Relaxed structures from a DFT study of these cases:
- an O vacancy with added 2 H near the interface of amorphous HfO2 on amorphous InGaZn4O7
- an O vacancy near the interface of amorphous HfO2 on amorphous InGaZn4O7

They can include metastable forms and reference structures, such as a clean host or a free molecule. Learned potentials proposed many of the starting structures, and made any amorphous part.

A periodic cell (Ga11H2Hf40In11O156Zn44, charge +1, net moment 1 μB), relaxed in r2SCAN:
264
Lattice="11 0 0 0 11 0 0 0 26.5684" pbc="T T T"
O 4.409 8.615 0.115
O 2.967 6.473 0.643
O 10.959 7.118 0.555
In 1.477 2.522 0.855
O 6.786 8.977 0.908
O 9.724 9.495 0.887
Zn 0.155 10.794 1.049
Zn 7.335 7.111 1.103
O 6.175 5.55 1.314
Zn 2.862 8.373 1.399
O 1.872 9.973 1.446
Zn 5.885 1.803 1.45
O 1.301 4.487 1.48
O 5.168 10.982 1.524
In 7.995 10.523 1.58
O 10.851 1.579 2.024
Zn 4.414 5.993 1.954
Zn 3.325 0.057 2.164
Zn 10.163 7.919 2.183
O 7.785 1.45 2.304
O 2.616 1.853 2.491
Zn 5.544 9.157 2.481
O 5.369 3.257 2.593
O 8.885 4.127 2.674
Zn 6.91 4.363 2.697
Ga 9.288 2.363 2.768
O 8.414 7.249 2.783
O 4.246 7.812 2.833
Zn 1.454 5.179 3.235
O 3.435 5.439 3.62
O 7.042 9.96 3.584
Zn 0.967 1.831 3.723
O 0.091 6.504 3.667
In 3.712 3.216 3.757
O 10.236 9.166 3.934
O 3.973 10.558 4.024
In 9.027 5.697 4.124
Zn 5.771 0.211 4.408
Zn 8.177 8.647 4.411
O 9.929 1.87 4.513
O 1.695 3.523 4.45
Ga 3.653 7.098 4.528
O 7.071 4.868 4.629
O 2.18 8.336 4.589
Zn 10.09 10.935 4.719
Ga 0.386 7.946 4.787
O 5.007 2.044 5.042
O 1.248 0.289 5.096
Ga 2.712 10.024 5.182
Zn 6.341 3.35 5.473
O 8.242 7.192 5.673
O 5.023 7.386 5.71
Zn 0.993 4.657 5.934
O 10.002 4.936 5.873
Zn 9.517 3.042 6.106
Zn 6.495 6.134 6.087
O 8.875 10.44 6.148
O 2.284 6.042 6.347
O 5.975 10.836 6.419
O 0.053 7.936 6.593
Ga 1.157 1.324 6.652
Zn 4.644 1.302 6.781
O 7.729 2.413 6.773
Zn 5.305 8.975 6.784
O 0.405 2.952 6.936
O 5.327 4.488 6.875
O 3.251 9.491 6.909
Ga 7.644 0.5 6.988
In 9.434 6.555 7.323
O 2.828 1.132 7.421
Zn 3.673 5.256 7.448
Zn 10.132 9.55 7.364
Zn 1.941 7.607 7.575
O 0.159 0.214 7.747
O 7.597 5.522 7.976
In 6.563 3.643 8.42
O 6.244 8.347 8.403
O 5.198 2.02 8.529
Ga 2.619 10.446 8.48
Zn 0.621 3.869 8.712
O 10.675 5.565 8.727
O 7.655 0.253 8.814
O 3.51 6.838 8.827
O 9.331 8.38 8.754
O 2.579 4.114 8.909
O 1.468 9.023 8.905
Zn 3.288 2.33 9.211
Ga 0.215 0.905 9.463
Zn 4.545 8.351 9.549
Zn 5.726 0.547 9.632
In 6.697 6.449 9.605
O 4.179 10.283 9.621
O 10.66 2.58 9.811
In 7.623 9.322 9.846
O 2.021 0.759 9.856
O 5.337 4.859 10.034
In 10.857 8.896 10.291
O 7.342 3.097 10.426
In 3.295 5.478 10.437
O 10.097 10.854 10.418
Zn 8.204 1.326 10.5
Ga 10.253 5.879 10.46
H 2.89 8.312 10.534
O 8.405 6.102 10.877
O 6.036 7.962 10.892
O 4.021 2.105 11.097
O 0.46 7.103 11.122
O 6.788 10.972 11.18
Zn 5.565 3.351 11.384
O 8.892 8.86 11.508
In 3.305 10.996 11.536
Zn 8.4 4.247 11.634
O 10.402 4.523 11.718
Zn 10.757 2.603 11.769
O 1.623 9.81 12.018
O 2.231 4.634 12.082
Zn 2.14 7.923 12.058
O 3.786 6.731 12.203
O 9.083 1.597 12.321
Zn 2.644 2.749 12.286
H 4.611 9.419 12.28
Zn 9.367 10.613 12.262
Zn 8.31 7.351 12.545
Ga 5.155 7.935 12.628
O 1.048 1.764 12.929
Zn 0.523 5.511 13.054
Zn 6.261 10.932 13.051
O 5.168 4.024 13.183
O 4.312 0.502 13.379
O 6.57 7.041 13.454
O 8.23 4.152 13.569
Zn 3.527 5.153 13.562
O 1.439 7.206 13.708
Zn 1.021 10.826 13.716
O 6.652 1.731 13.895
Ga 8.375 2.334 13.927
O 9.605 6.659 13.859
O 10.192 9.973 13.876
Zn 6.514 5.092 14.001
O 3.023 2.935 14.262
Zn 10.769 8.141 14.308
O 7.12 9.66 14.275
O 10.976 4.266 14.613
O 4.521 8.29 14.631
Hf 4.901 2.289 14.722
O 2.196 9.752 14.929
Zn 4.105 10.269 14.926
Hf 1.17 2.671 14.969
O 9.405 1.545 15.223
Hf 9.318 5.256 15.334
O 3.096 5.724 15.386
Hf 2.572 7.702 15.401
Hf 8.743 10.335 15.38
Hf 6.532 7.863 15.527
O 0.996 0.857 15.595
O 7.305 5.911 15.629
O 5.142 3.808 16.023
O 4.758 0.781 16.107
O 0.662 7.886 16.134
O 8.465 8.365 16.095
O 8.23 3.755 16.218
O 7.558 0.494 16.542
O 10.277 9.974 16.605
O 1.906 3.315 16.746
Hf 1.328 10.29 16.889
O 5.371 6.614 16.97
O 5.848 9.156 16.963
Hf 3.411 4.676 17.138
O 9.824 6.028 17.114
O 2.93 8.8 17.162
Hf 8.77 2.078 17.25
Hf 6.65 4.735 17.387
Hf 10.129 8.026 17.475
Hf 5.883 0.115 17.706
O 1.99 0.715 18.075
O 10.289 3.523 18.063
Hf 4.488 7.956 18.184
O 10.209 1.022 18.284
O 7.28 2.905 18.343
O 2.983 6.274 18.294
Hf 0.947 2.321 18.504
O 4.92 4.301 18.489
O 0.376 9.373 18.644
O 7.708 5.844 18.737
O 8.766 8.686 18.901
O 7.539 0.34 19.005
O 4.771 9.902 18.98
O 5.121 1.516 19.214
O 2.347 3.839 19.163
Hf 9.601 5.133 19.185
O 0.265 6.817 19.273
Hf 9.384 10.62 19.581
O 5.648 7.433 19.821
Hf 4.212 3.253 20.084
Hf 1.842 5.688 20.084
Hf 7.24 2.023 20.349
Hf 7.68 7.702 20.291
O 8.684 3.664 20.389
Hf 1.102 8.807 20.397
O 0.673 2.016 20.5
O 2.76 7.579 20.612
O 2.419 10.337 20.578
Hf 4.38 10.996 20.571
O 10.981 4.679 20.729
O 9.023 1.15 20.845
O 9 6.417 20.934
O 5.912 3.451 21.103
O 10.901 10.368 21.054
O 3.36 1.698 21.185
O 3.565 4.993 21.185
O 8.376 9.531 21.276
O 6.19 0.532 21.429
Hf 10.062 2.766 21.561
Hf 4.707 7.394 21.669
Hf 1.607 0.747 21.858
O 4.726 9.46 21.892
O 10.975 7.995 22.053
O 6.728 7.998 22.152
O 1.413 5.946 22.311
Hf 10.22 5.915 22.485
O 5.751 5.899 22.632
O 7.84 2.542 22.654
Hf 6.614 10.048 22.717
O 10.855 1.168 22.942
O 1.726 3.234 22.936
Hf 9.912 9.88 22.856
Hf 6.546 4.084 22.983
O 1.631 9.733 23.014
Hf 2.944 4.665 23.134
O 10.308 3.96 23.202
O 8.281 5.496 23.441
O 3.582 7.309 23.359
Hf 1.552 7.714 23.466
O 4.625 3.49 23.63
O 8.303 10.898 23.552
O 2.382 0.995 23.797
O 8.858 8.271 23.775
Hf 7.123 7.09 24.095
O 5.736 0.601 24.227
Hf 0.542 2.473 24.5
O 10.965 6.729 24.475
O 6.075 8.902 24.498
Hf 7.762 1.513 24.651
O 2.459 5.686 24.842
O 10.783 9.694 24.755
Hf 4.074 1.893 24.862
Zn 9.146 4.149 24.902
O 7.193 3.583 24.972
Hf 1.853 10.435 25.023
O 9.552 2.103 25.101
O 5.615 6.113 25.245
O 2.15 8.412 25.291
Hf 3.926 7.157 25.459
O 2.404 2.928 25.587
Hf 9.86 8.108 25.649
O 10.989 4.115 25.741
O 3.677 0.036 25.773
O 8.194 7.016 25.911
O 0.824 0.896 26.056
Hf 5.572 10.191 26.057
O 7.302 0.385 26.306
Zn 5.922 4.403 26.268
O 5.123 2.607 26.387
Hf 1.102 5.647 26.405

A periodic cell (Ga11H2Hf40In11O156Zn44, charge +2), relaxed in r2SCAN:
264
Lattice="11 0 0 0 11 0 0 0 26.5684" pbc="T T T"
O 4.41 8.619 0.129
O 10.967 7.113 0.546
O 2.968 6.481 0.642
In 1.497 2.506 0.858
O 6.801 8.98 0.905
O 9.743 9.491 0.879
Zn 7.336 7.109 1.086
Zn 0.192 10.776 1.053
O 6.185 5.548 1.313
Zn 5.906 1.8 1.433
Zn 2.859 8.373 1.392
O 1.316 4.476 1.483
O 5.172 10.982 1.54
O 1.858 9.946 1.601
In 8.016 10.529 1.556
Zn 4.421 5.996 1.928
O 10.869 1.572 2.021
Zn 3.341 0.046 2.197
Zn 10.175 7.909 2.161
O 7.8 1.442 2.306
O 2.633 1.844 2.501
Zn 5.561 9.164 2.47
O 5.404 3.243 2.603
Ga 9.305 2.36 2.75
O 8.896 4.123 2.676
Zn 6.925 4.372 2.695
O 8.432 7.226 2.773
O 4.276 7.812 2.834
Zn 1.479 5.173 3.233
O 3.462 5.43 3.604
O 7.069 9.957 3.591
Zn 0.978 1.822 3.722
In 3.735 3.208 3.745
O 0.107 6.498 3.672
O 10.225 9.165 3.947
In 9.057 5.678 4.127
O 4.006 10.549 4.068
Zn 8.172 8.581 4.333
Zn 5.809 0.226 4.399
O 9.938 1.872 4.497
O 1.717 3.507 4.454
Ga 3.705 7.084 4.502
O 7.089 4.894 4.636
O 2.203 8.298 4.638
Zn 10.076 10.938 4.701
Ga 0.385 7.953 4.772
O 5.046 2.046 5.041
O 1.256 0.276 5.104
Ga 2.714 10.013 5.177
Zn 6.357 3.371 5.462
O 8.295 7.201 5.68
O 5.034 7.391 5.737
Zn 0.998 4.61 5.925
O 10.029 4.918 5.887
Zn 9.521 3.021 6.092
Zn 6.53 6.143 6.114
O 2.336 5.961 6.314
O 9.012 10.585 6.274
O 6.019 10.837 6.428
O 0.124 7.945 6.605
Ga 1.202 1.287 6.665
Zn 5.406 8.985 6.744
Zn 4.697 1.327 6.784
O 7.731 2.441 6.79
O 5.346 4.498 6.889
O 3.159 9.452 6.94
Ga 7.664 0.539 7.036
O 0.388 2.875 6.953
In 9.475 6.55 7.335
Zn 2.074 7.644 7.3
O 2.889 1.166 7.422
Zn 10.168 9.537 7.4
Zn 3.657 5.165 7.455
O 0.479 0.022 7.859
O 7.621 5.538 7.977
In 6.587 3.656 8.423
O 6.34 8.347 8.368
O 5.23 2.026 8.543
Ga 2.602 10.5 8.471
Zn 0.625 3.843 8.703
O 10.679 5.53 8.736
O 9.392 8.388 8.8
O 7.655 0.28 8.857
O 2.591 4.127 8.905
O 3.378 7.004 8.928
O 1.551 8.935 9.083
Zn 3.33 2.351 9.232
H 2.137 8.236 9.448
Ga 0.26 0.883 9.519
Zn 4.662 8.366 9.477
In 6.751 6.448 9.63
O 4.156 10.247 9.614
Zn 5.692 0.552 9.678
O 10.676 2.553 9.804
O 2.067 0.771 9.9
In 7.648 9.345 9.856
O 5.317 4.91 10.013
O 7.337 3.145 10.437
In 3.268 5.519 10.438
In 10.806 8.89 10.444
O 10.106 10.853 10.445
Zn 8.158 1.36 10.535
Ga 10.293 5.862 10.472
O 8.448 6.12 10.895
O 6.061 7.979 10.884
O 4.058 2.103 11.102
O 0.535 7.077 11.102
O 6.775 10.973 11.204
Zn 5.555 3.4 11.384
O 8.875 8.875 11.551
In 3.307 10.973 11.556
Zn 8.411 4.265 11.659
O 10.416 4.504 11.724
Zn 10.752 2.584 11.777
O 1.607 9.752 11.962
O 2.242 4.623 12.077
O 3.715 6.823 12.133
Zn 2.077 7.916 12.224
H 4.543 9.409 12.212
O 9.061 1.612 12.335
Zn 2.658 2.735 12.284
Zn 9.319 10.645 12.304
Zn 8.289 7.352 12.579
Ga 5.131 7.945 12.62
O 1.056 1.73 12.905
Zn 0.515 5.455 13.095
Zn 6.249 10.946 13.079
O 5.14 4.051 13.179
O 4.297 0.483 13.389
O 6.537 7.035 13.443
O 8.21 4.155 13.576
Zn 3.504 5.161 13.555
Zn 1.01 10.79 13.701
O 1.38 7.114 13.815
O 6.631 1.749 13.895
O 9.582 6.643 13.871
O 10.182 9.949 13.882
Ga 8.357 2.343 13.964
Zn 6.49 5.087 14.02
O 3.004 2.918 14.258
O 7.117 9.655 14.263
Zn 10.731 8.114 14.387
O 10.942 4.219 14.614
O 4.502 8.28 14.607
Hf 4.88 2.289 14.734
O 2.176 9.696 14.9
Zn 4.074 10.256 14.943
Hf 1.152 2.633 14.963
O 9.409 1.536 15.23
Hf 9.297 5.235 15.342
O 3.108 5.707 15.381
Hf 8.733 10.33 15.389
Hf 2.567 7.677 15.455
Hf 6.517 7.862 15.526
O 1 0.811 15.568
O 7.29 5.907 15.631
O 5.128 3.802 16.029
O 4.73 0.78 16.108
O 8.451 8.357 16.091
O 8.201 3.731 16.21
O 0.662 7.914 16.193
O 7.528 0.506 16.515
O 10.248 9.971 16.63
O 1.884 3.292 16.732
O 5.828 9.169 16.947
Hf 1.306 10.271 16.891
O 5.366 6.636 16.966
Hf 3.39 4.658 17.137
O 9.81 6.022 17.106
O 2.936 8.828 17.17
Hf 8.743 2.065 17.275
Hf 6.639 4.744 17.396
Hf 10.108 8.014 17.506
Hf 5.871 0.126 17.699
O 1.966 0.708 18.064
O 10.27 3.521 18.067
O 2.957 6.287 18.249
Hf 4.487 7.966 18.192
O 10.208 1.026 18.284
O 7.276 2.943 18.363
Hf 0.935 2.32 18.497
O 4.906 4.321 18.486
O 7.704 5.861 18.736
O 0.353 9.374 18.67
O 8.735 8.705 18.899
O 7.56 0.394 18.97
O 4.795 9.906 18.991
O 2.341 3.852 19.139
O 5.116 1.526 19.205
Hf 9.592 5.133 19.186
O 0.232 6.802 19.248
Hf 9.386 10.627 19.581
O 5.641 7.429 19.823
Hf 4.206 3.267 20.082
Hf 1.83 5.7 20.065
Hf 7.671 7.705 20.293
Hf 7.241 2.04 20.36
O 8.678 3.676 20.411
Hf 1.111 8.835 20.415
O 0.674 2.03 20.497
Hf 4.383 0.012 20.568
O 2.762 7.586 20.578
O 2.421 10.361 20.561
O 10.979 4.686 20.73
O 9.023 1.159 20.85
O 8.995 6.426 20.934
O 5.903 3.464 21.103
O 10.9 10.39 21.06
O 3.359 1.715 21.179
O 3.548 4.998 21.173
O 8.371 9.541 21.274
O 6.194 0.537 21.422
Hf 10.066 2.773 21.563
Hf 4.698 7.408 21.668
Hf 1.608 0.764 21.85
O 4.717 9.473 21.892
O 10.967 8.009 22.051
O 6.719 8.009 22.152
O 1.407 5.964 22.302
Hf 10.215 5.918 22.478
O 5.736 5.91 22.633
O 7.819 2.541 22.659
Hf 6.602 10.056 22.72
Hf 9.895 9.891 22.846
O 10.859 1.175 22.949
O 1.715 3.248 22.942
Hf 6.537 4.096 22.982
O 1.656 9.732 22.983
Hf 2.936 4.68 23.127
O 10.297 3.965 23.206
O 8.269 5.503 23.435
O 3.567 7.314 23.352
Hf 1.536 7.722 23.47
O 4.616 3.503 23.633
O 8.291 10.903 23.558
O 2.402 1.006 23.777
O 8.844 8.283 23.776
Hf 7.116 7.096 24.092
O 5.723 0.605 24.23
Hf 0.532 2.485 24.504
O 10.956 6.728 24.469
O 6.053 8.904 24.502
Hf 7.757 1.526 24.646
O 10.799 9.68 24.726
O 2.455 5.697 24.842
Hf 4.072 1.902 24.86
Zn 9.136 4.163 24.904
O 7.187 3.592 24.973
Hf 1.857 10.447 24.978
O 9.546 2.105 25.105
O 5.61 6.122 25.249
O 2.156 8.433 25.29
Hf 3.924 7.172 25.451
O 2.393 2.931 25.587
Hf 9.861 8.106 25.635
O 10.976 4.12 25.745
O 3.664 0.041 25.783
O 8.199 7.011 25.904
O 0.835 0.877 26.054
Hf 5.561 10.198 26.056
O 7.282 0.404 26.31
Zn 5.916 4.408 26.263
O 5.113 2.616 26.393
Hf 1.105 5.636 26.407

A periodic cell (Ga11H2Hf40In11O156Zn44, charge +1, net moment 1 μB), relaxed in r2SCAN:
264
Lattice="11 0 0 0 11 0 0 0 26.5684" pbc="T T T"
O 4.403 8.611 0.128
O 10.959 7.105 0.537
O 2.966 6.468 0.644
In 1.494 2.498 0.861
O 6.787 8.973 0.913
O 9.736 9.483 0.867
Zn 7.335 7.107 1.093
Zn 0.18 10.773 1.057
O 6.184 5.545 1.303
Zn 5.899 1.795 1.442
Zn 2.869 8.359 1.422
O 1.301 4.468 1.479
O 1.867 9.946 1.542
O 5.17 10.976 1.53
In 8.011 10.517 1.565
Zn 4.425 5.984 1.941
O 10.863 1.566 2.012
Zn 3.337 0.042 2.192
Zn 10.177 7.903 2.164
O 7.796 1.442 2.289
O 2.63 1.837 2.498
Zn 5.55 9.155 2.494
O 5.387 3.252 2.578
Ga 9.299 2.36 2.747
O 8.894 4.124 2.66
Zn 6.92 4.366 2.694
O 8.429 7.227 2.767
O 4.265 7.795 2.846
Zn 1.471 5.166 3.231
O 3.456 5.412 3.592
O 7.067 9.956 3.586
Zn 0.971 1.821 3.723
O 0.105 6.505 3.652
In 3.736 3.201 3.754
O 10.226 9.167 3.929
In 9.057 5.677 4.122
O 4.013 10.541 4.051
Zn 8.175 8.587 4.34
Zn 5.813 0.23 4.404
O 1.709 3.506 4.444
O 9.936 1.874 4.489
Ga 3.676 7.049 4.533
O 7.089 4.892 4.624
O 2.198 8.308 4.613
Zn 10.082 10.939 4.698
Ga 0.385 7.956 4.764
O 5.055 2.045 5.032
O 1.258 0.274 5.094
Ga 2.72 10.012 5.17
Zn 6.373 3.369 5.473
O 8.3 7.199 5.67
O 5.04 7.387 5.724
Zn 1.017 4.62 5.919
O 10.046 4.925 5.878
Zn 9.533 3.027 6.092
Zn 6.534 6.141 6.112
O 2.382 5.984 6.257
O 9.003 10.558 6.252
O 6.02 10.837 6.426
O 0.137 7.942 6.6
Ga 1.209 1.289 6.657
Zn 5.412 8.979 6.73
Zn 4.706 1.335 6.784
O 7.744 2.435 6.783
O 0.399 2.882 6.946
O 5.355 4.496 6.889
O 3.16 9.449 6.935
Ga 7.672 0.533 7.024
In 9.482 6.549 7.331
Zn 2.082 7.647 7.292
O 2.895 1.16 7.413
Zn 10.174 9.535 7.388
Zn 3.666 5.174 7.454
O 0.473 0.028 7.849
O 7.637 5.534 7.968
In 6.605 3.648 8.421
O 6.343 8.342 8.356
O 5.229 2.026 8.549
Ga 2.611 10.504 8.468
Zn 0.625 3.845 8.696
O 10.698 5.543 8.739
O 7.665 0.279 8.849
O 9.396 8.392 8.793
O 2.592 4.136 8.895
O 3.369 7.005 8.912
O 1.554 8.948 9.091
Zn 3.333 2.362 9.227
H 2.14 8.244 9.446
Ga 0.261 0.889 9.508
Zn 4.666 8.361 9.453
In 6.755 6.439 9.62
O 4.158 10.244 9.625
Zn 5.704 0.539 9.659
O 10.669 2.558 9.801
In 7.647 9.341 9.846
O 2.07 0.782 9.889
O 5.311 4.914 10.024
In 3.266 5.526 10.435
In 10.797 8.886 10.426
Zn 8.16 1.368 10.525
O 7.338 3.15 10.453
Ga 10.302 5.863 10.474
O 10.125 10.858 10.455
O 8.455 6.125 10.898
O 6.06 7.976 10.871
O 4.044 2.119 11.114
O 0.535 7.087 11.119
O 6.782 10.98 11.201
Zn 5.55 3.407 11.383
In 3.317 -0.001 11.549
O 8.873 8.88 11.551
Zn 8.413 4.272 11.662
O 10.419 4.51 11.735
Zn 10.75 2.586 11.768
O 1.639 9.774 11.988
O 2.239 4.645 12.097
O 3.719 6.835 12.144
Zn 2.079 7.928 12.223
O 9.063 1.616 12.337
Zn 2.645 2.756 12.288
H 4.606 9.436 12.271
Zn 9.32 10.649 12.295
Zn 8.293 7.352 12.572
Ga 5.147 7.953 12.596
O 1.048 1.747 12.919
Zn 0.525 5.464 13.097
Zn 6.248 10.947 13.069
O 5.143 4.053 13.194
O 4.299 0.494 13.398
O 6.537 7.046 13.447
O 8.219 4.165 13.589
Zn 3.516 5.18 13.557
Zn 1.017 10.799 13.699
O 1.38 7.133 13.823
O 6.635 1.748 13.905
O 9.576 6.657 13.885
O 10.181 9.963 13.884
Ga 8.358 2.348 13.954
Zn 6.497 5.097 14.016
O 3.003 2.922 14.268
O 7.101 9.661 14.277
Zn 10.731 8.129 14.38
O 10.947 4.239 14.632
O 4.494 8.281 14.642
Hf 4.879 2.291 14.733
O 2.177 9.714 14.922
Zn 4.081 10.26 14.941
Hf 1.149 2.643 14.964
O 9.398 1.549 15.236
Hf 9.298 5.247 15.349
O 3.104 5.713 15.39
Hf 8.723 10.343 15.382
Hf 2.567 7.686 15.459
Hf 6.506 7.867 15.528
O 0.988 0.825 15.58
O 7.286 5.915 15.636
O 5.125 3.802 16.039
O 4.732 0.783 16.115
O 8.446 8.368 16.093
O 8.202 3.749 16.229
O 0.654 7.936 16.197
O 7.526 0.51 16.525
O 10.235 9.989 16.628
O 1.884 3.296 16.74
Hf 1.296 10.276 16.89
O 5.363 6.63 16.978
O 5.828 9.167 16.96
Hf 3.392 4.656 17.137
O 9.812 6.035 17.121
O 2.921 8.821 17.191
Hf 8.741 2.073 17.273
Hf 6.633 4.745 17.399
Hf 10.09 8.034 17.495
Hf 5.869 0.124 17.704
O 1.963 0.708 18.069
O 10.272 3.529 18.068
Hf 4.48 7.963 18.199
O 10.2 1.036 18.29
O 2.957 6.278 18.261
O 7.267 2.933 18.366
Hf 0.934 2.321 18.498
O 4.903 4.316 18.496
O 7.699 5.856 18.744
O 0.323 9.396 18.67
O 8.722 8.703 18.9
O 7.553 0.382 18.981
O 4.79 9.902 18.995
O 5.108 1.52 19.211
O 2.34 3.843 19.15
Hf 9.589 5.133 19.19
O 0.256 6.834 19.281
Hf 9.386 10.623 19.58
O 5.639 7.428 19.827
Hf 4.203 3.258 20.086
Hf 1.836 5.695 20.071
Hf 7.666 7.704 20.298
Hf 7.238 2.032 20.362
O 8.678 3.671 20.406
Hf 1.094 8.809 20.399
O 0.674 2.021 20.499
Hf 4.374 0.001 20.572
O 2.765 7.583 20.584
O 2.413 10.342 20.557
O 10.98 4.682 20.724
O 9.022 1.153 20.851
O 8.996 6.425 20.935
O 5.901 3.457 21.105
O 10.9 10.377 21.062
O 3.352 1.703 21.186
O 3.552 4.997 21.177
O 8.371 9.535 21.274
O 6.188 0.53 21.422
Hf 10.067 2.767 21.56
Hf 4.695 7.404 21.671
Hf 1.602 0.743 21.85
O 4.71 9.468 21.901
O 10.966 8.007 22.053
O 6.714 8.009 22.154
O 1.407 5.96 22.301
Hf 10.215 5.915 22.482
O 5.74 5.905 22.625
O 7.816 2.537 22.655
Hf 6.595 10.056 22.728
Hf 9.889 9.885 22.846
O 10.855 1.172 22.943
O 1.718 3.253 22.95
Hf 6.538 4.092 22.984
O 1.665 9.728 22.992
Hf 2.941 4.681 23.131
O 10.295 3.962 23.198
O 8.269 5.5 23.435
O 3.566 7.297 23.354
Hf 1.536 7.72 23.469
O 4.617 3.498 23.632
O 8.289 10.902 23.554
O 2.385 1.003 23.782
O 8.839 8.28 23.774
Hf 7.111 7.092 24.093
O 5.725 0.596 24.222
Hf 0.538 2.473 24.503
O 10.95 6.725 24.46
O 6.054 8.898 24.504
Hf 7.753 1.519 24.652
O 10.797 9.672 24.722
O 2.45 5.686 24.845
Hf 4.071 1.894 24.857
Zn 9.14 4.154 24.9
O 7.192 3.588 24.972
Hf 1.856 10.437 24.993
O 9.546 2.099 25.098
O 5.604 6.111 25.239
O 2.152 8.419 25.289
Hf 3.917 7.16 25.461
O 2.398 2.92 25.593
Hf 9.856 8.103 25.637
O 10.979 4.113 25.734
O 3.668 0.033 25.773
O 8.191 7.011 25.902
O 0.827 0.874 26.048
Hf 5.561 10.187 26.066
O 7.293 0.381 26.301
Zn 5.919 4.399 26.268
O 5.128 2.598 26.377
Hf 1.102 5.629 26.411
